Relaxed surfaces of TiGeSb (P4/nmm)

Miller indices refer to the conventional cell with roughly a = 3.7 Å, c = 8.2 Å. A slab's termination, or an adsorbate's site, needn't be the most stable one. Unless it was free, the lattice is the bulk crystal's, which may come from another functional.

A (113) slab (12 Ge, 12 Sb and 12 Ti atoms), relaxed in r2SCAN:
36
Lattice="5.2331 0 0 2.6165 11.385 0 0 0 26.6461" pbc="T T F"
Sb 5.233 3.396 7.406
Ti 2.617 3.44 8.376
Ge 3.916 5.914 8.624
Ge 6.55 5.914 8.624
Sb 5.233 9.049 8.874
Sb 2.617 0.819 9.184
Ti 2.617 8.214 9.163
Ti 5.233 1.887 9.996
Ge 1.318 4.192 10.581
Ge 3.915 4.192 10.581
Ti 5.233 6.505 11.01
Sb 2.617 10.523 10.952
Sb 2.617 7.291 11.69
Ti 5.233 11.368 11.871
Ge 1.305 2.364 12.41
Ge 3.928 2.364 12.41
Ti 2.617 4.724 12.96
Sb 5.233 8.729 12.952
Sb 5.233 5.582 13.694
Ti 2.617 9.587 13.687
Ge 1.312 0.562 14.236
Ge 3.922 0.562 14.236
Ti 5.233 2.943 14.775
Sb 2.617 7.02 14.956
Ti 5.233 7.806 15.636
Sb 2.617 3.788 15.694
Ge 3.915 10.119 16.065
Ge 6.551 10.119 16.065
Ti 2.617 1.039 16.651
Sb 5.233 2.107 17.462
Ti 2.617 6.097 17.483
Sb 5.233 5.262 17.772
Ge 3.916 8.397 18.022
Ge 6.55 8.397 18.022
Ti 2.617 10.871 18.27
Sb 5.233 10.915 19.24

A (112) slab (10 Ge, 10 Sb and 10 Ti atoms), relaxed in r2SCAN:
30
Lattice="5.2331 0 0 0 9.7667 0 0 0 24.7201" pbc="T T F"
Sb 0 4.141 7.251
Sb 0 0.071 7.857
Ge 1.311 6.907 7.971
Ge 3.922 6.907 7.971
Ti 2.617 4.522 8.131
Ti 2.617 9.255 8.137
Sb 2.617 2.1 9.415
Ti 0 3.215 10.063
Ge 1.322 5.591 10.222
Ge 3.911 5.591 10.222
Ti 0 7.939 10.22
Sb 2.617 8.8 10.769
Sb 0 0.769 11.658
Ti 2.617 1.737 12.263
Ge 1.299 4.159 12.36
Ge 3.934 4.159 12.36
Ti 2.617 6.581 12.457
Sb 0 7.549 13.062
Sb 2.617 9.285 13.951
Ti 0 0.379 14.5
Ge 1.322 2.727 14.498
Ge 3.911 2.727 14.498
Ti 0 5.103 14.657
Sb 2.617 6.218 15.305
Ti 2.617 3.796 16.589
Ti 2.617 8.83 16.583
Ge 1.311 1.41 16.749
Ge 3.922 1.41 16.749
Sb 0 8.247 16.864
Sb 0 4.177 17.47
